Relaxed structures: P2/c InNbO4(010) on P42/mnm MnF2(100)

2 cells of InNbO4(010) on 3 of MnF2(100), with [100] along [010]; the film is strained by −0.1% and −4.3% in the plane and +2.3% along its normal. The learned potential PET-MAD placed the film on the substrate, for up to three pairs of terminations. DFT then relaxed up to 6 Å on each side of the interface, with the rest of the substrate held and the rest of the film rigid, and the same atoms of each slab alone.

The strained slab of P2/c InNbO4(010) alone (16 In, 16 Nb and 64 O atoms), relaxed in r2SCAN+rVV10:
96
Lattice="0 4.8354 0 -9.869 0 0 0 0 35.84" pbc="T T F"
O -9.267 0.225 6.774
O -4.332 0.225 6.774
O -6.208 2.526 6.774
O -1.273 2.526 6.774
In -7.737 3.793 7.335
In -2.803 3.793 7.335
Nb -5.27 1.376 7.905
Nb -0.336 1.376 7.905
O -6.77 0.298 8.519
O -1.835 0.298 8.519
O -8.706 2.454 8.519
O -3.771 2.454 8.519
O -9.268 0.312 9.611
O -4.333 0.311 9.611
O -6.208 2.441 9.611
O -1.274 2.441 9.611
Nb -7.738 1.376 10.158
Nb -2.803 1.376 10.158
In -5.271 3.794 10.909
In -0.336 3.794 10.909
O -6.979 0.135 11.339
O -2.044 0.135 11.339
O -8.496 2.618 11.338
O -3.562 2.618 11.338
O -9.447 0.131 12.689
O -4.512 0.131 12.689
O -6.026 2.626 12.691
O -1.092 2.626 12.691
In -7.74 3.791 13.088
In -2.805 3.791 13.088
Nb -5.272 1.375 13.879
Nb -0.337 1.375 13.879
O -6.824 0.32 14.39
O -1.89 0.32 14.39
O -8.656 2.434 14.396
O -3.721 2.434 14.396
O -9.29 0.317 15.528
O -4.355 0.317 15.528
O -6.188 2.433 15.526
O -1.253 2.433 15.526
Nb -7.738 1.376 16.042
Nb -2.804 1.376 16.042
In -5.272 3.792 16.833
In -0.337 3.792 16.833
O -6.981 0.13 17.23
O -2.046 0.13 17.23
O -8.492 2.625 17.233
O -3.558 2.625 17.233
O -9.447 0.131 18.607
O -4.512 0.131 18.607
O -6.026 2.626 18.608
O -1.092 2.626 18.608
In -7.74 3.791 19.006
In -2.805 3.791 19.006
Nb -5.272 1.375 19.796
Nb -0.337 1.375 19.796
O -6.824 0.32 20.308
O -1.89 0.32 20.308
O -8.656 2.434 20.313
O -3.721 2.434 20.313
O -9.29 0.317 21.446
O -4.355 0.317 21.446
O -6.188 2.433 21.444
O -1.253 2.433 21.444
Nb -7.738 1.376 21.96
Nb -2.804 1.376 21.96
In -5.272 3.792 22.751
In -0.337 3.792 22.751
O -6.981 0.13 23.148
O -2.046 0.13 23.148
O -8.492 2.625 23.151
O -3.558 2.625 23.151
O -9.447 0.133 24.497
O -4.512 0.133 24.497
O -6.026 2.621 24.498
O -1.092 2.621 24.498
In -7.738 3.792 24.926
In -2.804 3.792 24.926
Nb -5.27 1.375 25.674
Nb -0.335 1.375 25.674
O -6.802 0.314 26.219
O -1.867 0.314 26.219
O -8.675 2.441 26.222
O -3.741 2.441 26.222
O -9.238 0.306 27.326
O -4.303 0.306 27.326
O -6.239 2.445 27.324
O -1.304 2.445 27.324
Nb -7.737 1.375 27.932
Nb -2.803 1.375 27.932
In -5.27 3.792 28.494
In -0.336 3.792 28.494
O -6.791 0.227 29.064
O -1.856 0.227 29.064
O -8.681 2.525 29.065
O -3.747 2.525 29.065
